Relaxed point defects in MgGeO3 (Cmcm)

Each is one defect in a periodic cell, named by the atoms that it adds and removes. Nearby atoms may have rearranged, and its site needn't be the most stable one. Unless it was free, the lattice is the bulk crystal's, which may come from another functional.

Ga in place of one Ge atom (GaGe23Mg24O72, charge +1), loosely relaxed in r2SCAN:
120
Lattice="8.4284 0 -6.9308 8.4284 0 6.9308 0 -9.3411 -6.9308" pbc="T T T"
O 7.031 -8.147 -10.844
O 9.747 -8.141 -10.846
Ge 5.581 -9.329 -10.384
Ge 8.38 -9.24 -10.195
O 8.425 -5.906 -9.967
O 11.2 -8.58 -8.695
O 5.648 -8.547 -8.663
Mg 4.233 -7.083 -8.66
Mg 12.626 -7.124 -8.676
Mg 8.481 -2.435 -8.659
O 14.049 -8.582 -8.628
O 8.413 -8.486 -8.573
Mg 9.845 -7.063 -8.594
O 7.03 -3.868 -8.648
Mg 7.01 -7.035 -8.544
O 11.249 -5.924 -7.357
O 5.644 -5.888 -7.344
O 8.429 -5.92 -7.342
Ge 2.862 -9.324 -6.963
Ge 4.239 -4.665 -6.921
Ge 9.856 -4.699 -6.947
Ge 7.043 -4.648 -6.911
Ge 14.039 -9.279 -6.849
O 4.27 -8.114 -6.507
O 7.04 -8.12 -6.48
O 9.844 -8.126 -6.513
O 12.606 -8.097 -6.513
O 1.548 -8.036 -6.479
O 15.412 -8.047 -6.512
O 8.487 -3.484 -6.542
O 11.256 -3.453 -6.516
O 5.64 -3.432 -6.471
O 8.045 -1.057 -5.714
Mg 9.773 -2.233 -5.463
Mg 2.821 -6.896 -5.266
Mg 5.628 -6.926 -5.177
Mg 8.439 -6.897 -5.198
Mg 11.243 -6.923 -5.193
Mg 14.061 -6.887 -5.201
O 4.227 -5.455 -5.189
O 7.024 -5.456 -5.186
O 9.849 -5.454 -5.209
O 12.648 -5.453 -5.2
O 11.189 -0.791 -5.224
Mg 6.87 -2.368 -4.903
O 4.186 -8.131 -3.882
O 6.978 -8.139 -3.903
O 9.841 -8.108 -3.944
O 12.645 -8.102 -3.901
O 2.811 -3.447 -3.891
O 8.387 -3.443 -3.895
O 11.245 -3.43 -3.885
O 14.052 -3.438 -3.876
O 5.602 -3.465 -3.832
Ge 8.412 -9.32 -3.472
Ge 11.223 -9.334 -3.481
Ge 1.404 -4.685 -3.467
Ge 4.202 -4.688 -3.452
Ge 12.635 -4.681 -3.471
Ge 15.462 -4.673 -3.451
Ge 9.831 -4.633 -3.502
Ge 11.193 -0.009 -3.512
Ge 7.024 -4.718 -3.435
O 9.689 -1.207 -3.182
O 2.801 -5.924 -3.053
O 8.448 -5.896 -3.059
O 11.23 -5.893 -3.057
O 7.037 -1.214 -3.076
O 5.613 -5.933 -3.029
O 14.051 -5.902 -3.042
O 4.192 -1.222 -3.029
O 12.585 -1.245 -3.044
Mg 9.871 -7.019 -1.854
Mg 14.006 -2.477 -1.91
O 11.254 -8.524 -1.76
O 8.449 -8.42 -1.846
Mg 6.996 -7.08 -1.687
O 1.429 -3.906 -1.746
O 4.207 -3.901 -1.725
O 7.025 -3.899 -1.722
O 9.835 -3.882 -1.746
O 12.65 -3.902 -1.731
Mg 5.604 -2.452 -1.657
Mg 8.429 -2.451 -1.719
Mg 11.254 -2.459 -1.693
Mg 2.82 -2.418 -1.73
O 1.523 -1.218 -0.491
O 9.835 -1.226 -0.481
O 5.622 -5.897 -0.415
O 8.444 -5.9 -0.419
O 11.272 -5.877 -0.428
O 4.274 -1.226 -0.407
O 7.049 -1.229 -0.428
O 12.707 -1.225 -0.419
Ga 8.581 -9.104 -0.163
O 15.675 -1.24 -0.152
Ge 4.225 -4.679 0
Ge 7.041 -4.684 0.006
Ge 9.849 -4.668 -0.005
Ge 5.651 -0.002 0.023
Ge 11.245 -0.013 -0.018
Ge 8.445 -0.011 0.054
O 5.634 -3.441 0.42
O 8.442 -3.436 0.418
O 11.252 -3.424 0.41
Mg 7.006 -2.3 1.65
Mg 8.439 -6.912 1.74
O 7.036 -5.445 1.742
O 9.84 -5.445 1.729
Mg 12.587 -2.255 1.683
Mg 4.174 -2.246 1.743
O 11.212 -0.798 1.712
Mg 9.813 -2.268 1.817
O 5.63 -0.822 1.774
O 8.397 -0.822 1.758
O 13.992 -0.796 1.76
O 8.426 -3.439 3.05
Ge 5.593 -0.01 3.492
O 9.811 -1.212 3.866
O 7.012 -1.203 4.082

Ga in place of one Ge atom (GaGe47Mg48O144, charge -1), relaxed in r2SCAN:
240
Lattice="0 0 -13.8616 8.4284 9.3411 -6.9308 8.4284 -9.3411 -6.9308" pbc="T T T"
O 15.454 1.226 -24.666
Ge 14.051 -0.002 -24.256
O 12.636 -1.23 -23.833
O 15.436 -1.24 -23.809
O 12.645 -3.877 -22.525
Mg 11.241 -2.419 -22.529
Mg 14.052 -2.42 -22.53
O 11.235 0.787 -22.525
O 14.041 0.786 -22.523
Mg 12.642 2.247 -22.53
O 11.247 -5.885 -21.22
O 9.832 -1.23 -21.213
O 12.642 -1.23 -21.213
O 15.452 -1.235 -21.203
O 11.237 3.432 -21.215
Ge 9.835 -4.666 -20.792
Ge 12.645 -4.665 -20.793
Ge 11.238 0 -20.792
Ge 14.049 0 -20.793
Ge 9.835 4.665 -20.792
Ge 12.645 4.664 -20.792
O 8.428 -3.435 -20.371
O 11.237 -3.433 -20.37
O 9.832 1.229 -20.371
O 12.642 1.229 -20.372
O 15.451 1.234 -20.383
O 8.428 5.896 -20.374
O 11.247 5.884 -20.365
Mg 8.428 -6.949 -19.114
O 7.027 -5.456 -19.061
O 9.828 -5.456 -19.062
Mg 7.023 -2.248 -19.056
Mg 9.832 -2.248 -19.056
Mg 12.642 -2.247 -19.055
O 8.428 -0.788 -19.06
O 11.235 -0.788 -19.06
O 14.041 -0.787 -19.062
Mg 8.428 2.419 -19.057
Mg 11.241 2.418 -19.056
Mg 14.052 2.419 -19.054
O 7.023 3.877 -19.061
O 9.833 3.876 -19.061
O 12.645 3.877 -19.059
Mg 7.023 7.111 -19.107
Mg 9.833 7.111 -19.101
O 8.427 8.528 -19.018
O 7.025 1.228 -17.75
O 9.83 1.228 -17.75
O 12.636 1.229 -17.752
O 15.437 1.239 -17.777
O 5.62 -3.441 -17.746
O 8.428 -3.441 -17.746
O 11.236 -3.441 -17.747
O 5.615 5.899 -17.749
O 8.428 5.895 -17.748
O 11.241 5.9 -17.749
Ge 7.024 -4.676 -17.327
Ge 9.832 -4.676 -17.329
Ge 5.619 -0.001 -17.326
Ge 8.428 -0.001 -17.326
Ge 11.237 -0.001 -17.326
Ge 14.051 0.001 -17.329
Ge 7.022 4.675 -17.33
Ge 9.834 4.675 -17.33
Ge 8.427 9.32 -17.333
O 5.617 -5.9 -16.904
O 8.428 -5.901 -16.903
O 11.238 -5.9 -16.904
O 4.215 -1.231 -16.91
O 7.024 -1.232 -16.907
O 9.831 -1.232 -16.907
O 12.641 -1.231 -16.909
O 15.454 -1.227 -16.919
O 5.62 3.44 -16.906
O 8.428 3.44 -16.908
O 11.235 3.439 -16.906
O 8.428 -8.566 -15.595
Mg 7.025 -7.104 -15.606
Mg 9.83 -7.104 -15.607
O 4.209 -3.884 -15.593
O 7.022 -3.882 -15.595
O 9.834 -3.882 -15.596
O 12.647 -3.883 -15.593
Mg 2.799 -2.411 -15.56
Mg 5.613 -2.422 -15.591
Mg 8.428 -2.423 -15.593
Mg 11.244 -2.422 -15.592
Mg 14.058 -2.411 -15.559
O 2.821 0.787 -15.605
O 5.626 0.788 -15.598
O 8.428 0.788 -15.596
O 11.23 0.788 -15.598
O 14.035 0.786 -15.604
Mg 4.217 2.246 -15.592
Mg 12.638 2.246 -15.593
Mg 7.025 2.251 -15.595
Mg 9.831 2.251 -15.595
O 7.023 5.456 -15.593
O 9.833 5.456 -15.593
Mg 8.428 6.917 -15.596
O 5.619 -5.903 -14.283
O 8.428 -5.902 -14.284
O 11.238 -5.903 -14.283
O 1.476 -1.278 -14.288
O 15.38 -1.278 -14.287
O 4.229 -1.232 -14.278
O 7.026 -1.229 -14.282
O 9.83 -1.229 -14.281
O 12.626 -1.232 -14.278
O 5.622 3.444 -14.282
O 8.428 3.441 -14.281
O 11.234 3.444 -14.282
Ge 7.025 -4.674 -13.864
Ge 9.831 -4.674 -13.864
Ge 2.796 -0.001 -13.862
Ge 5.616 0 -13.862
Ge 8.428 0 -13.861
Ge 11.24 0 -13.861
Ge 14.059 -0.001 -13.861
Ge 7.025 4.673 -13.859
Ge 9.831 4.673 -13.858
O 5.622 -3.445 -13.44
O 8.428 -3.442 -13.441
O 11.234 -3.445 -13.441
O 4.229 1.231 -13.446
O 7.025 1.228 -13.442
O 9.83 1.228 -13.441
O 12.626 1.231 -13.446
O 1.476 1.277 -13.436
O 15.379 1.277 -13.437
O 5.619 5.903 -13.44
O 8.428 5.902 -13.439
O 11.237 5.903 -13.439
Mg 2.799 2.41 -12.169
Mg 14.057 2.411 -12.165
Mg 8.428 -6.918 -12.126
O 7.023 -5.456 -12.13
O 9.832 -5.456 -12.13
Mg 7.024 -2.252 -12.127
Mg 9.831 -2.251 -12.128
Mg 4.217 -2.246 -12.132
Mg 12.639 -2.247 -12.131
O 2.821 -0.787 -12.119
O 5.626 -0.789 -12.126
O 8.428 -0.789 -12.128
O 11.23 -0.789 -12.125
O 14.035 -0.787 -12.119
Mg 5.613 2.421 -12.132
Mg 8.428 2.422 -12.13
Mg 11.244 2.421 -12.132
O 4.21 3.883 -12.13
O 7.022 3.881 -12.127
O 9.834 3.881 -12.127
O 12.646 3.883 -12.13
Mg 7.025 7.104 -12.116
Mg 9.83 7.104 -12.116
O 8.428 8.565 -12.128
O 5.621 -3.441 -10.816
O 8.428 -3.44 -10.815
O 11.235 -3.44 -10.817
O 1.401 1.226 -10.805
O 4.215 1.231 -10.815
O 7.025 1.232 -10.816
O 9.832 1.231 -10.816
O 12.641 1.23 -10.814
O 5.618 5.9 -10.819
O 8.428 5.9 -10.82
O 11.239 5.9 -10.819
Ge 8.427 -9.32 -10.39
Ge 4.213 -4.671 -10.396
Ge 7.022 -4.676 -10.391
Ge 9.834 -4.675 -10.393
Ge 2.805 -0.001 -10.395
Ge 5.619 0 -10.397
Ge 8.428 0 -10.397
Ge 11.237 0 -10.397
Ge 4.214 4.67 -10.396
Ge 7.024 4.676 -10.394
Ge 9.832 4.676 -10.395
O 5.614 -5.9 -9.973
O 8.429 -5.896 -9.976
O 11.241 -5.9 -9.974
O 4.22 -1.23 -9.972
O 7.025 -1.229 -9.973
O 9.83 -1.229 -9.973
O 5.62 3.441 -9.976
O 8.428 3.44 -9.977
O 11.236 3.441 -9.976
O 1.419 -1.24 -9.949
O 8.427 -8.529 -8.705
O 4.211 -3.877 -8.663
O 7.023 -3.877 -8.661
O 9.833 -3.877 -8.662
Mg 2.803 -2.419 -8.668
Mg 5.614 -2.419 -8.667
Mg 8.428 -2.419 -8.666
O 2.815 0.786 -8.661
O 5.62 0.788 -8.663
O 8.428 0.788 -8.663
Mg 4.214 2.247 -8.669
Mg 7.023 2.247 -8.667
Mg 9.833 2.248 -8.667
O 7.028 5.456 -8.661
O 9.828 5.456 -8.661
Mg 7.023 -7.113 -8.607
Mg 9.832 -7.111 -8.623
Mg 8.428 6.949 -8.601
O 5.609 -5.885 -7.357
O 4.214 -1.23 -7.352
O 7.024 -1.229 -7.352
O 5.619 3.432 -7.354
O 8.428 3.435 -7.351
O 8.427 -5.896 -7.35
O 1.405 -1.234 -7.341
Ge 4.211 -4.665 -6.931
Ge 7.021 -4.665 -6.93
Ge -0.001 0 -6.931
Ge 2.807 0 -6.931
Ge 5.618 0 -6.931
Ge 8.428 0 -6.931
Ge 4.211 4.664 -6.931
Ge 7.021 4.665 -6.931
O 5.619 -3.433 -6.508
O 1.404 1.234 -6.52
O 4.214 1.229 -6.51
O 7.023 1.229 -6.51
O 5.609 5.884 -6.503
Mg 4.214 -2.247 -5.193
O 2.815 -0.787 -5.2
O 5.62 -0.787 -5.199
Mg 2.803 2.419 -5.194
Mg 5.615 2.418 -5.195
O 4.211 3.877 -5.198
O 1.419 1.24 -3.913
O 4.22 1.23 -3.89
Ge 4.214 -4.671 -3.465
Ge 2.805 0.001 -3.468
Ge 4.214 4.67 -3.465
O 1.401 -1.226 -3.058
Ga 0 0 0.001
